Relaxed point defects in As2O5 (P212121)

Each is one defect in a periodic cell, named by the atoms that it adds and removes. Nearby atoms may have rearranged, and its site needn't be the most stable one. Unless it was free, the lattice is the bulk crystal's, which may come from another functional.

One O vacancy (As24O59, charge +2), loosely relaxed in r2SCAN:
83
Lattice="0 8.499 4.6417 -8.687 0 4.6417 0 -8.499 9.2834" pbc="T T T"
O -2.423 2.112 3.218
O -0.021 -1.176 4.115
As -1.373 3.38 4.053
O -0.239 7.236 4.186
O -5.095 2.282 4.28
O -4.369 -0.2 4.447
O -0.015 -4.023 4.794
O -0.076 4.437 4.856
O -0.74 1.919 4.983
As -0.274 -2.399 5.239
As -5.642 0.835 5.27
O -2.596 3.642 5.343
As -0.401 6.012 5.393
O -1.937 -2.131 5.531
O -2.06 6.302 5.594
O -6.731 2.072 6.035
O -6.183 -0.576 6.215
As -2.976 -3.356 6.357
As -8.398 1.848 6.353
As -3.117 5.028 6.372
O -4.306 1.174 6.467
O -8.66 0.209 6.759
O -4.268 -4.405 7.124
O -4.376 3.989 7.164
O -3.586 -1.906 7.305
O -3.772 6.523 7.262
O -8.68 3.048 7.494
As -7.36 -0.82 7.566
As -4.048 2.376 7.618
O -1.85 4.8 7.642
O -1.739 -3.653 7.651
O -2.381 2.151 7.916
O -6.277 -2.072 8.346
O -6.345 6.441 8.362
O -6.856 0.57 8.571
As -1.235 -5.035 8.676
As -4.608 -1.835 8.651
O -0.092 -1.183 8.705
As -1.32 3.426 8.682
As -4.661 6.669 8.683
O -5.029 2.294 8.991
O -4.354 -0.215 9.122
O -0.65 -6.528 9.595
O -0.68 1.956 9.648
O -4.334 -3.063 9.769
O -4.373 5.469 9.809
As -0.272 -2.355 9.897
As -5.66 0.824 9.885
O -2.467 -4.804 9.965
O -2.519 3.708 9.998
O -1.913 -2.139 10.293
O -6.648 -6.436 10.667
O -6.723 2.069 10.708
As -3.011 -3.447 10.993
O -6.126 -0.544 10.96
As -8.401 1.857 10.965
O -4.411 -7.409 11.096
O -4.298 1.161 11.128
O -7.952 -2.308 11.23
O -7.969 6.184 11.268
O -8.653 0.232 11.429
O -4.341 -4.528 11.711
O -3.68 -1.979 11.943
O -8.527 -5.424 12.132
As -3.908 2.471 12.084
O -8.654 3.052 12.123
As -4.085 -6.135 12.212
As -7.399 -0.848 12.179
O -1.85 -3.714 12.333
O -2.281 2.193 12.476
O -6.37 -2.078 13.049
O -6.846 -7.971 13.136
As -4.69 -1.906 13.284
O -6.905 0.502 13.38
O -4.913 2.421 13.488
O -4.417 -0.293 13.841
O -8.642 -3.982 14.133
As -5.534 1.048 14.305
O -4.459 -3.112 14.429
As -8.334 1.87 15.615
O -7.794 -2.143 15.8
O -8.571 0.205 16.021
As -7.595 -0.885 17.093

One O vacancy (As24O59, charge +1, atomic moments summing to 0.8 μB), relaxed in r2SCAN:
83
Lattice="0 8.499 4.6417 -8.687 0 4.6417 0 -8.499 9.2834" pbc="T T T"
O -2.353 2.151 3.239
O -0.051 -1.173 4.121
As -1.324 3.414 4.052
O -0.224 7.287 4.176
O -5.011 2.274 4.336
O -4.352 -0.247 4.488
O -0.026 -4.009 4.794
O -0.038 4.489 4.838
O -0.673 1.962 4.962
As -0.304 -2.391 5.257
As -5.617 0.827 5.275
O -2.535 3.657 5.362
As -0.394 6.056 5.373
O -1.972 -2.158 5.554
O -2.051 6.324 5.608
O -6.707 2.075 6.03
O -6.204 -0.573 6.213
As -3.019 -3.414 6.372
As -8.375 1.871 6.356
As -3.111 5.028 6.363
O -4.299 1.134 6.501
O -8.666 0.241 6.782
O -4.378 3.968 7.132
O -3.667 -1.949 7.271
O -3.806 6.507 7.25
O -8.636 3.098 7.474
As -7.374 -0.807 7.578
As -4.043 2.367 7.618
O -1.806 -3.655 7.689
O -1.875 4.813 7.667
O -2.375 2.155 7.904
O -6.309 -2.077 8.356
O -6.363 6.45 8.366
O -6.85 0.576 8.568
As -1.267 -5.045 8.686
As -4.637 -1.861 8.655
O -0.096 -1.162 8.704
As -1.324 3.43 8.685
As -4.675 6.64 8.687
O -5.023 2.283 8.987
O -4.351 -0.24 9.11
O -0.628 -6.523 9.599
O -0.695 1.971 9.646
O -4.329 -3.112 9.735
O -4.4 5.405 9.784
As -0.285 -2.342 9.883
As -5.646 0.809 9.895
O -2.462 -4.826 10.005
O -2.52 3.69 10.005
O -1.927 -2.142 10.278
O -6.698 -6.297 10.626
O -6.707 2.069 10.701
O -6.148 -0.588 10.889
As -3.015 -3.454 11.003
As -8.382 1.853 10.974
O -4.284 1.145 11.115
O -4.328 -7.41 11.173
O -7.973 -2.303 11.244
O -7.99 6.211 11.273
O -8.676 0.216 11.357
O -4.316 -4.531 11.75
O -4.303 4.016 11.779
O -3.704 -2.005 11.888
O -8.593 -5.381 12.132
O -8.664 3.067 12.108
As -4.028 -6.143 12.238
As -7.392 -0.818 12.168
As -3.97 2.396 12.188
O -1.833 -3.683 12.343
O -2.31 2.181 12.505
O -6.808 -7.947 13.126
O -6.354 -2.039 13.063
O -6.907 0.592 13.155
As -4.659 -1.895 13.272
O -4.932 2.291 13.584
O -4.298 -0.306 13.749
O -8.665 -3.971 14.135
O -4.423 -3.137 14.389
As -5.617 0.88 14.428
As -8.331 1.929 15.609
O -7.809 -2.115 15.789
O -8.567 0.256 16.024
As -7.578 -0.845 17.062

One As vacancy (As23O60, charge -5), loosely relaxed in r2SCAN:
83
Lattice="0 8.499 4.6417 -8.687 0 4.6417 0 -8.499 9.2834" pbc="T T T"
O -0.127 3.017 2.825
O -2.535 2.218 3.276
O -0.194 -1.242 4.001
As -1.414 3.42 3.99
O -0.111 7.255 4.055
O -4.01 -0.113 4.313
O -0.046 4.467 4.774
O -0.734 1.945 4.997
As -0.26 -2.419 5.227
As -0.291 6.082 5.257
O -2.465 3.678 5.428
O -1.892 -2.155 5.618
O -1.924 6.326 5.68
O -6.618 2.313 6.224
As -8.174 1.902 6.321
As -3.013 -3.367 6.385
O -4.106 1.085 6.399
As -3.032 5.019 6.456
O -8.395 0.18 6.643
O -5.748 -0.936 6.942
O -4.293 3.948 7.166
O -3.8 6.439 7.206
O -3.519 -1.952 7.358
O -0.01 -5.451 7.461
As -4.038 2.257 7.49
O -1.806 -3.715 7.7
As -7.347 -0.904 7.662
O -1.815 4.775 7.77
O -2.361 2.141 8.034
As -4.868 -1.756 8.422
O -6.297 6.739 8.517
As -1.27 -5.099 8.712
O -0.043 -1.292 8.677
As -4.542 6.885 8.704
O -6.559 -2.192 8.769
O -7.025 0.501 8.77
As -1.31 3.336 8.811
O -5.069 2.263 8.895
O -4.412 -0.259 9.165
O -8.674 -4.049 9.493
O -4.345 -2.953 9.617
O -0.662 -6.537 9.686
O -0.662 1.961 9.798
O -4.322 5.54 9.766
As -0.263 -2.41 9.921
As -5.654 0.847 9.861
O -2.5 -4.794 9.97
O -2.532 3.705 10.081
O -1.91 -2.142 10.23
O -6.725 2.11 10.707
As -3.114 -3.389 10.894
O -4.308 -7.202 11.011
O -6.08 -0.497 11.004
O -4.258 1.25 11.042
As -8.402 1.853 10.973
O -0.104 -0.053 11.057
O -7.92 -2.268 11.199
O -7.888 6.168 11.187
O -8.647 0.21 11.4
O -4.389 -4.413 11.596
O -4.342 4.059 11.769
O -3.69 -1.892 11.858
As -7.34 -0.82 12.198
As -4.027 2.437 12.203
O -8.638 3.005 12.174
As -4.241 -6.029 12.291
O -1.938 -3.653 12.319
O -2.391 2.138 12.583
O -7.356 -7.651 12.704
O -6.293 -2.096 13.004
O -6.896 0.535 13.243
As -4.615 -1.858 13.272
O -5.325 -5.992 13.475
O -5.093 2.3 13.493
O -4.353 -0.224 13.719
O -8.666 -4.025 14.106
O -4.285 -3.12 14.318
As -5.651 0.849 14.531
O -6.776 2.105 15.175
O -6.141 -0.579 15.488
O -7.865 -2.384 15.88
As -8.305 1.637 15.85
As -7.429 -0.798 16.759

One As vacancy (As23O60, charge -4, atomic moments summing to 0.9 μB), loosely relaxed in r2SCAN:
83
Lattice="0 8.499 4.6417 -8.687 0 4.6417 0 -8.499 9.2834" pbc="T T T"
O -0.088 3.012 2.832
O -2.498 2.191 3.28
O -0.181 -1.255 3.985
As -1.39 3.417 4.007
O -0.109 7.252 4.043
O -5.266 2.487 4.191
O -4.085 -0.063 4.333
O -0.035 4.461 4.783
O -0.729 1.939 4.992
As -0.262 -2.424 5.22
As -0.27 6.085 5.251
O -2.471 3.669 5.433
O -1.891 -2.149 5.613
O -1.905 6.323 5.678
O -6.611 2.356 6.187
As -8.176 1.903 6.312
As -3.01 -3.36 6.388
O -4.263 1.118 6.433
As -3.021 5.038 6.448
O -8.354 0.188 6.627
O -5.723 -0.905 6.951
O -4.312 3.982 7.162
O -3.758 6.476 7.227
O -0.021 -5.454 7.448
O -3.506 -1.941 7.367
As -4.07 2.318 7.543
O -1.808 -3.713 7.702
As -7.33 -0.906 7.666
O -1.828 4.765 7.771
O -2.406 2.129 8.028
As -4.842 -1.756 8.443
O -6.296 6.742 8.508
As -1.274 -5.101 8.707
O -0.058 -1.313 8.661
As -4.554 6.9 8.699
O -6.531 -2.201 8.75
O -7.024 0.493 8.785
As -1.317 3.332 8.81
O -5.124 2.276 8.897
O -4.405 -0.245 9.172
O -8.681 -4.054 9.482
O -4.33 -2.96 9.633
O -0.657 -6.541 9.682
O -0.674 1.956 9.782
O -4.322 5.573 9.774
As -0.261 -2.42 9.918
As -5.661 0.834 9.889
O -2.499 -4.805 9.98
O -2.545 3.707 10.073
O -1.904 -2.15 10.246
O -6.73 2.097 10.73
As -3.1 -3.395 10.904
O -4.291 -7.223 10.991
O -6.069 -0.507 11.024
O -0.1 -0.053 11.041
O -4.256 1.273 11.026
As -8.406 1.835 10.977
O -7.906 -2.279 11.18
O -7.856 6.179 11.172
O -8.654 0.191 11.388
O -4.385 -4.441 11.613
O -4.343 4.074 11.771
O -3.688 -1.918 11.873
As -4.18 -6.058 12.246
As -7.351 -0.839 12.2
As -4.035 2.448 12.204
O -8.677 2.995 12.161
O -1.928 -3.674 12.328
O -2.4 2.141 12.586
O -7.358 -7.646 12.703
O -6.301 -2.112 13.013
O -6.922 0.523 13.247
As -4.625 -1.86 13.277
O -5.108 2.297 13.486
O -4.367 -0.221 13.697
O -8.669 -4.039 14.109
O -4.286 -3.108 14.343
As -5.666 0.843 14.513
O -6.773 2.103 15.177
O -6.125 -0.576 15.493
As -8.31 1.636 15.84
O -7.855 -2.381 15.87
As -7.43 -0.791 16.747

One interstitial O atom (As24O61, charge -2), loosely relaxed in r2SCAN:
85
Lattice="0 8.499 4.6417 -8.687 0 4.6417 0 -8.499 9.2834" pbc="T T T"
O -2.387 2.131 3.254
As -1.298 3.372 4.076
O -5.043 2.345 4.331
O -4.355 -0.177 4.46
O -0.065 -3.998 4.837
O -0.029 4.446 4.893
O -0.88 1.967 5.14
As -5.697 0.851 5.202
O -2.637 3.769 5.229
As -0.297 -2.363 5.293
As -0.283 6.079 5.311
O -1.975 -2.137 5.559
O -1.95 6.353 5.58
O -6.81 2.099 5.932
O -6.202 -0.589 6.141
As -3.056 5.104 6.344
As -3.021 -3.403 6.398
As -8.436 1.796 6.363
O -4.397 1.21 6.493
O -8.679 0.151 6.752
O -0.117 0.231 6.891
O -4.347 4.053 7.144
O -4.321 -4.461 7.182
O -3.548 -1.951 7.42
O -3.572 6.547 7.396
As -7.332 -0.834 7.531
O -1.734 -3.765 7.575
As -4.082 2.427 7.61
O -1.777 4.774 7.57
O -8.546 2.849 7.669
O -2.414 2.184 7.877
O -6.222 -2.063 8.321
O -6.767 0.646 8.334
O -6.275 6.398 8.333
As -1.354 -5.096 8.742
As -4.583 -1.777 8.749
O -0.353 -1.04 8.719
As -1.333 3.441 8.688
As -4.638 6.686 8.696
O -8.678 -1.164 8.791
O -8.642 7.354 8.911
O -5.037 2.357 9.003
O -4.37 -0.138 9.143
O -0.123 -4.158 9.621
O -0.818 1.997 9.733
O -0.881 -6.592 9.756
As -0.053 -2.395 9.767
As -5.792 0.883 9.849
O -2.697 -4.794 9.884
O -2.632 3.763 9.894
O -4.43 5.544 9.919
O -4.36 -2.876 9.995
O -1.832 -2.27 10.109
O -6.869 2.206 10.542
O -6.66 -0.389 10.59
As -2.854 -3.37 11.008
As -8.452 1.786 11.055
O -4.375 -7.246 11.159
O -4.508 1.163 11.197
O -8.005 -2.379 11.302
O -7.972 6.155 11.322
O -0.018 0.21 11.449
O -4.212 -4.371 11.873
O -5.623 -1.71 12.076
O -1.591 -3.867 12.174
O -3.089 -1.952 12.193
O -8.632 3.008 12.225
As -4.037 -6.021 12.257
O -8.62 -5.545 12.266
As -4.089 2.398 12.261
As -7.399 -1.023 12.398
O -2.413 2.144 12.499
O -6.848 -7.921 13.144
As -4.421 -1.767 13.229
O -6.813 0.486 13.206
O -5.075 2.317 13.63
O -7.118 -2.34 13.675
O -4.26 -0.177 13.877
O -4.434 -2.913 14.499
As -5.661 0.812 14.546
O -6.791 2.081 15.279
O -6.17 -0.565 15.557
As -8.432 1.833 15.668
O -8.167 -2.259 16.049
As -7.399 -0.857 16.838

One interstitial O atom (As24O61, charge -1, atomic moments summing to 0.9 μB), loosely relaxed in r2SCAN:
85
Lattice="0 8.499 4.6417 -8.687 0 4.6417 0 -8.499 9.2834" pbc="T T T"
O -2.375 2.135 3.253
As -1.3 3.388 4.066
O -5.042 2.331 4.319
O -4.37 -0.191 4.447
O -0.054 -4.003 4.847
O -0.034 4.454 4.893
O -0.835 1.968 5.129
As -5.69 0.845 5.21
O -2.629 3.751 5.239
As -0.313 -2.374 5.298
As -0.293 6.088 5.314
O -1.99 -2.147 5.539
O -1.968 6.345 5.561
O -6.777 2.092 5.982
O -6.198 -0.581 6.173
As -3.048 5.094 6.348
As -3.034 -3.412 6.382
As -8.418 1.81 6.373
O -4.366 1.193 6.476
O -8.673 0.174 6.791
O -4.337 4.042 7.136
O -3.563 -1.959 7.393
O -3.584 6.533 7.382
As -7.336 -0.838 7.548
O -1.753 -3.754 7.577
As -4.054 2.415 7.586
O -1.759 4.77 7.569
O -8.553 2.898 7.65
O -2.385 2.178 7.859
O -6.232 -2.073 8.322
O -6.297 6.402 8.32
O -6.797 0.614 8.438
As -1.346 -5.08 8.735
As -4.589 -1.8 8.727
O -0.422 -0.985 8.733
As -1.328 3.437 8.691
As -4.653 6.672 8.683
O -8.651 -1.158 8.835
O -8.651 7.368 8.921
O -5.014 2.342 8.978
O -4.34 -0.158 9.112
O -0.123 -4.098 9.591
O -0.835 -6.566 9.745
O -0.807 1.995 9.727
As -0.152 -2.353 9.795
O -2.684 -4.802 9.892
As -5.7 0.872 9.851
O -2.626 3.75 9.893
O -4.442 5.521 9.896
O -4.392 -2.902 9.978
O -1.901 -2.256 10.097
O -6.785 -6.405 10.635
O -6.792 2.153 10.592
O -6.398 -0.492 10.712
As -2.9 -3.39 11.001
As -8.407 1.817 11.034
O -4.348 -7.243 11.118
O -4.413 1.167 11.16
O -8.061 -2.347 11.344
O -8 6.167 11.337
O -8.683 0.197 11.421
O -0.019 0.235 11.457
O -4.324 4.029 11.814
O -4.227 -4.389 11.869
O -3.162 -1.914 12.124
O -1.636 -3.823 12.194
O -5.747 -1.967 12.161
O -8.599 2.989 12.238
As -4.031 -6.04 12.251
O -8.612 -5.504 12.253
As -4.067 2.398 12.259
As -7.51 -0.959 12.409
O -2.395 2.149 12.514
O -6.863 -7.909 13.17
As -4.43 -1.785 13.23
O -6.83 0.496 13.19
O -5.094 2.305 13.597
O -7.168 -2.192 13.727
O -4.315 -0.179 13.807
O -4.438 -2.931 14.483
As -5.676 0.825 14.547
O -6.166 -0.541 15.573
As -8.429 1.856 15.672
O -8.211 -2.226 16.048
As -7.409 -0.834 16.85

One interstitial As atom (As25O60, charge +5), loosely relaxed in r2SCAN:
85
Lattice="0 8.499 4.6417 -8.687 0 4.6417 0 -8.499 9.2834" pbc="T T T"
O -2.184 2.278 3.113
As -1.177 3.51 3.997
O -6.873 0.706 4.083
O -0.111 -1.072 4.171
O -0.258 7.407 4.188
O -4.92 2.265 4.368
O -4.406 -0.231 4.459
O -0.043 4.687 4.745
O -0.024 -3.953 4.792
O -0.653 2.116 5.038
O -2.617 3.901 4.963
As -0.424 -2.352 5.201
As -5.541 0.862 5.401
As -0.486 6.188 5.415
O -2.082 -2.188 5.504
O -2.161 6.428 5.519
O -6.615 2.148 6.12
As -3.046 -3.53 6.314
O -6.147 -0.525 6.33
As -3.096 5.061 6.329
As -8.307 1.947 6.355
O -4.159 1.113 6.506
O -8.638 0.337 6.823
O -4.253 3.918 7.071
O -3.631 -2.127 7.359
O -1.678 4.755 7.385
O -3.694 6.464 7.387
O -1.702 -3.87 7.457
O -8.482 3.179 7.519
As -7.414 -0.731 7.61
As -3.882 2.348 7.62
O -2.192 2.14 7.796
O -6.445 -2.054 8.362
O -6.387 6.454 8.49
As -4.759 -1.931 8.581
As -1.233 3.461 8.599
As -1.339 -5.155 8.659
O -6.894 0.611 8.674
As -4.644 6.618 8.761
O -4.931 2.28 8.94
O -4.382 -0.315 9.007
O -0.224 -1.406 9.132
O -0.142 -4.075 9.522
O -0.748 -6.532 9.731
O -0.609 2.01 9.696
O -2.587 3.712 9.732
O -2.754 -4.858 9.758
O -4.745 -3.145 9.785
As -5.539 0.82 9.806
O -4.508 5.384 9.878
O -2.349 -2.227 9.969
As -0.764 -2.749 10.365
O -6.521 -6.403 10.711
As -3.336 -3.51 10.788
O -6.568 1.999 10.787
O -6.029 -0.617 10.895
O -4.178 1.028 11.017
As -8.266 1.951 10.961
O -4.095 -7.346 11.151
O -8.139 -2.265 11.289
O -8.062 6.321 11.282
O -8.675 0.293 11.363
O -4.273 3.861 11.702
O -4.341 -4.563 11.807
O -1.652 -3.569 11.824
As -7.397 -0.8 11.848
O -3.8 -2.069 11.922
As -3.916 2.263 12.122
O -8.45 3.061 12.207
As -3.885 -6.12 12.34
O -8.455 -5.544 12.297
O -2.264 2.012 12.464
O -6.481 -1.966 13.176
As -4.666 -1.888 13.326
O -7.085 0.356 13.403
O -5.018 2.212 13.448
O -4.342 -0.231 13.66
O -4.577 -3.025 14.549
As -7.471 -0.949 14.572
As -5.34 0.943 14.595
O -6.04 -0.56 15.524
As -8.218 1.997 15.609
O -7.938 -2.205 15.845
O -8.358 0.185 15.937
As -7.45 -0.735 17.357

One interstitial As atom (As25O60, charge +3), loosely relaxed in r2SCAN:
85
Lattice="0 8.499 4.6417 -8.687 0 4.6417 0 -8.499 9.2834" pbc="T T T"
O -2.342 2.206 3.272
O -6.758 0.589 3.942
As -1.243 3.499 4.016
O -0.103 -1.112 4.213
O -4.943 2.415 4.353
O -4.322 -0.345 4.483
O -0.037 -3.959 4.761
O -0.588 2.029 4.882
As -0.362 -2.374 5.31
As -5.64 0.588 5.301
As -5.707 3.836 5.331
As -0.236 6.164 5.262
O -2.405 3.717 5.416
O -2.035 -2.185 5.581
O -1.921 6.406 5.571
O -6.655 2.056 6.042
O -6.232 -0.675 6.306
As -8.418 1.867 6.335
As -2.894 5.146 6.317
As -3.073 -3.468 6.37
O -4.273 1.03 6.425
O -8.663 0.263 6.801
O -0.02 0.307 6.807
O -4.548 3.763 6.798
O -3.87 6.444 7.11
O -3.829 -1.996 7.182
O -0.003 -5.344 7.385
O -8.623 3.175 7.37
O -0.106 3.198 7.354
As -4.081 2.219 7.609
O -1.925 -3.64 7.744
As -7.439 -0.839 7.672
O -2.095 4.816 7.822
O -2.423 2.183 7.866
O -6.345 6.414 8.373
O -6.381 -2.088 8.459
As -4.691 -1.868 8.632
O -6.866 0.589 8.579
As -4.664 6.549 8.618
As -1.319 -5.045 8.655
As -1.323 3.427 8.719
O -0.025 -1.077 8.839
O -8.68 7.423 8.822
O -5.062 2.29 8.96
O -4.397 -0.242 9.093
O -8.637 4.564 9.396
O -0.575 -6.515 9.534
O -0.607 1.957 9.522
O -4.342 5.266 9.642
O -4.328 -3.103 9.717
As -0.301 -2.352 9.899
As -5.684 0.796 9.934
O -2.431 -4.829 10.071
O -2.445 3.613 10.094
O -1.961 -2.128 10.186
O -6.709 -6.404 10.703
O -6.71 2.094 10.729
O -6.211 -0.597 10.908
As -3.006 -3.382 10.955
As -8.393 1.914 10.969
O -4.322 1.132 11.129
O -4.366 -7.374 11.24
O -8.09 -2.26 11.337
O -8.098 6.216 11.371
O -4.344 -4.438 11.73
O -4.373 3.966 11.749
O -3.661 -1.9 11.859
As -3.962 -6.036 12.141
As -7.434 -0.777 12.21
As -4.039 2.368 12.244
O -1.878 -3.622 12.361
O -2.37 2.164 12.553
O -6.331 -2.083 13.011
As -4.665 -1.79 13.191
O -6.807 0.593 13.184
O -4.942 2.27 13.678
O -4.326 -0.263 13.829
O -8.677 -3.962 14.046
O -4.322 -3.171 14.243
As -5.668 0.832 14.536
O -6.198 -0.574 15.514
As -8.387 1.888 15.597
O -8.023 -2.279 15.934
O -8.667 0.287 16.117
As -7.378 -0.798 16.832

One interstitial As atom (As25O60, charge +4, atomic moments summing to 0.9 μB), loosely relaxed in r2SCAN:
85
Lattice="0 8.499 4.6417 -8.687 0 4.6417 0 -8.499 9.2834" pbc="T T T"
O -2.189 2.328 3.067
As -1.164 3.561 3.934
O -0.133 -1.084 4.108
O -6.826 0.708 4.079
O -0.167 7.432 4.148
O -4.853 2.271 4.41
O -4.369 -0.252 4.481
O -0.021 -4.011 4.737
O -0.001 4.696 4.707
O -0.621 2.15 4.918
O -2.546 3.895 4.997
As -0.478 -2.412 5.068
As -0.416 6.22 5.343
O -2.118 -2.23 5.445
As -5.53 0.852 5.382
O -2.083 6.427 5.55
O -6.599 2.149 6.105
As -3.073 -3.564 6.297
O -6.136 -0.534 6.311
As -8.295 1.957 6.315
As -3.027 5.049 6.352
O -4.174 1.091 6.532
O -0.107 0.341 6.569
O -8.632 0.346 6.782
O -4.209 3.902 7.096
O -3.67 -2.129 7.319
O -8.483 3.222 7.437
O -3.642 6.455 7.412
O -1.768 -3.834 7.488
O -1.671 4.724 7.453
As -7.409 -0.734 7.565
As -3.88 2.329 7.634
O -2.195 2.084 7.81
O -6.447 -2.053 8.341
As -4.764 -1.928 8.569
O -6.889 0.624 8.61
As -1.224 3.38 8.617
O -6.368 6.446 8.554
As -1.37 -5.126 8.667
As -4.628 6.6 8.762
O -4.379 -0.318 9.009
O -4.903 2.26 8.975
O -0.221 -1.36 9.179
O -0.191 -4.027 9.519
O -0.748 -6.515 9.705
O -0.555 1.977 9.681
O -2.761 -4.832 9.804
O -4.75 -3.127 9.789
As -5.567 0.796 9.798
O -2.561 3.642 9.78
O -4.504 5.329 9.847
O -2.372 -2.184 10
As -0.766 -2.683 10.377
O -6.596 1.994 10.749
As -3.35 -3.468 10.816
O -6.154 -0.652 10.776
O -6.509 -6.331 10.869
As -8.293 1.973 10.877
O -4.269 0.98 11.093
O -4.141 -7.329 11.17
O -8.215 -2.337 11.151
O -8.042 6.311 11.26
As -7.577 -0.827 11.7
O -4.312 3.845 11.688
O -4.346 -4.52 11.846
O -1.662 -3.511 11.86
O -3.86 -2.035 11.954
As -3.963 2.254 12.145
O -8.473 3.026 12.161
As -3.893 -6.097 12.329
O -8.531 -5.49 12.267
O -2.307 2.033 12.484
O -6.403 -2.072 13.379
As -4.637 -1.875 13.418
O -5.017 2.267 13.497
O -6.918 0.461 13.659
O -4.349 -0.23 13.798
As -7.358 -1.04 14.507
O -4.466 -3.058 14.591
As -5.433 1.002 14.618
O -6.085 -0.612 15.701
As -8.218 1.965 15.653
O -7.921 -2.227 15.845
O -8.377 0.212 15.981
As -7.351 -0.721 17.251

One interstitial As atom (As25O60, charge +2, atomic moments summing to 0.9 μB), loosely relaxed in r2SCAN:
85
Lattice="0 8.499 4.6417 -8.687 0 4.6417 0 -8.499 9.2834" pbc="T T T"
O -2.345 2.213 3.246
O -6.764 0.574 3.931
As -1.243 3.502 4.006
O -0.103 -1.105 4.224
O -4.932 2.475 4.36
O -4.321 -0.359 4.479
O -0.02 -3.959 4.785
O -0.582 2.023 4.882
As -0.365 -2.373 5.313
As -5.638 0.572 5.309
As -5.717 3.85 5.343
As -0.229 6.166 5.261
O -2.394 3.717 5.401
O -2.039 -2.187 5.573
O -1.914 6.407 5.556
O -6.666 2.059 6.058
O -6.243 -0.694 6.311
As -8.416 1.875 6.332
As -2.872 5.145 6.326
As -3.079 -3.473 6.361
O -4.255 1.001 6.47
O -8.669 0.269 6.803
O -0.022 0.309 6.809
O -4.57 3.731 6.807
O -3.849 6.452 7.119
O -3.833 -1.998 7.178
O -0.002 -5.348 7.386
O -8.626 3.183 7.37
O -0.067 3.193 7.369
As -4.067 2.208 7.623
O -1.926 -3.64 7.733
As -7.443 -0.838 7.673
O -2.034 4.828 7.817
O -2.403 2.201 7.865
O -6.345 6.402 8.367
O -6.385 -2.09 8.467
As -4.695 -1.869 8.628
O -6.86 0.588 8.578
As -4.66 6.538 8.614
As -1.321 -5.042 8.652
As -1.305 3.433 8.721
O -0.031 -1.065 8.844
O -8.682 7.425 8.82
O -5.038 2.284 8.988
O -4.391 -0.25 9.101
O -8.633 4.567 9.399
O -0.585 -6.514 9.534
O -0.608 1.954 9.527
O -4.349 5.249 9.645
O -4.328 -3.107 9.704
As -0.307 -2.349 9.896
As -5.68 0.797 9.935
O -2.435 -4.823 10.057
O -2.443 3.615 10.091
O -1.969 -2.121 10.173
O -6.712 -6.407 10.705
O -6.704 2.09 10.732
As -3.008 -3.377 10.949
O -6.224 -0.597 10.898
As -8.389 1.916 10.967
O -4.324 1.114 11.15
O -4.373 -7.361 11.246
O -8.105 -2.255 11.346
O -8.105 6.213 11.38
O -4.348 -4.423 11.71
O -3.679 -1.894 11.846
O -4.375 3.961 11.753
As -3.969 -6.016 12.146
As -7.439 -0.771 12.213
As -4.041 2.364 12.247
O -1.878 -3.61 12.349
O -2.37 2.165 12.544
O -6.349 -2.071 13.005
As -4.68 -1.799 13.188
O -6.806 0.602 13.18
O -4.942 2.27 13.681
O -4.329 -0.269 13.822
O -8.686 -3.955 14.039
O -4.339 -3.177 14.227
As -5.668 0.827 14.54
O -6.201 -0.582 15.505
As -8.389 1.88 15.6
O -8.035 -2.283 15.932
O -8.68 0.278 16.099
As -7.38 -0.803 16.831

O in place of one As atom (As23O61, charge +1, atomic moments summing to 1.7 μB), loosely relaxed in r2SCAN:
84
Lattice="0 8.499 4.6417 -8.687 0 4.6417 0 -8.499 9.2834" pbc="T T T"
O -0.003 3.083 2.792
O -2.383 2.149 3.344
As -1.315 3.439 4.105
O -4.389 -0.209 4.531
O -4.933 2.23 4.481
O -0.62 1.992 4.988
As -5.817 0.762 5.064
As -0.224 6.112 5.225
As -0.277 -2.389 5.294
O -2.45 3.749 5.481
O -1.88 6.399 5.499
O -1.933 -2.147 5.606
O -6.773 2.027 5.96
O -6.21 -0.554 6.188
As -3.019 -3.432 6.324
As -8.442 1.842 6.337
As -2.943 5.239 6.399
O -8.683 0.224 6.835
O -4.521 0.95 7.06
O -3.68 -1.97 7.276
O -4.322 4.527 7.292
O -3.411 6.853 7.289
O -0.041 -5.482 7.422
O -4.597 2.122 7.517
As -7.378 -0.838 7.571
O -1.901 -3.706 7.721
O -2.201 2.316 7.685
O -1.775 4.929 7.731
O -6.298 -2.092 8.346
O -6.228 6.458 8.276
As -4.542 6.67 8.541
O -6.758 0.55 8.563
As -1.238 3.482 8.643
As -1.355 -5.116 8.681
As -4.628 -1.941 8.67
O -8.669 -1.152 8.828
O -0.1 -1.174 8.808
O -4.899 2.27 8.765
O -8.616 7.339 8.757
O -4.316 -0.366 9.265
O -0.034 -4.059 9.417
O -8.641 4.496 9.416
O -8.644 -3.999 9.475
O -0.67 1.955 9.518
O -0.707 -6.595 9.585
O -4.309 5.468 9.715
O -4.386 -3.196 9.765
As -0.344 -2.449 9.889
As -5.654 0.644 9.974
O -2.438 3.685 9.993
O -2.498 -4.88 10.069
O -1.995 -2.216 10.24
O -6.637 2.033 10.618
O -6.757 -6.424 10.664
As -3.059 -3.482 11.038
O -6.175 -0.666 10.971
O -4.276 1.226 11.005
As -8.326 1.901 11.009
O -4.357 -7.322 11.143
O -8.029 -2.299 11.336
O -0.004 0.165 11.326
O -7.979 6.21 11.276
O -8.642 0.265 11.424
O -4.368 4.016 11.687
O -4.358 -4.527 11.85
O -3.735 -1.996 11.907
O -8.466 3.188 12.085
As -4.083 2.418 12.2
As -4.04 -6.14 12.299
As -7.432 -0.838 12.268
O -1.877 -3.689 12.381
O -2.437 2.139 12.536
O -6.883 -7.897 13.014
O -6.354 -2.083 13.079
O -6.886 0.588 13.19
As -4.677 -1.828 13.301
O -5.069 2.315 13.569
O -4.378 -0.184 13.687
O -4.32 -2.995 14.463
As -5.677 0.846 14.499
O -6.164 -0.594 15.442
As -8.429 1.809 15.571
O -7.995 -2.356 15.873
As -7.367 -0.878 16.724
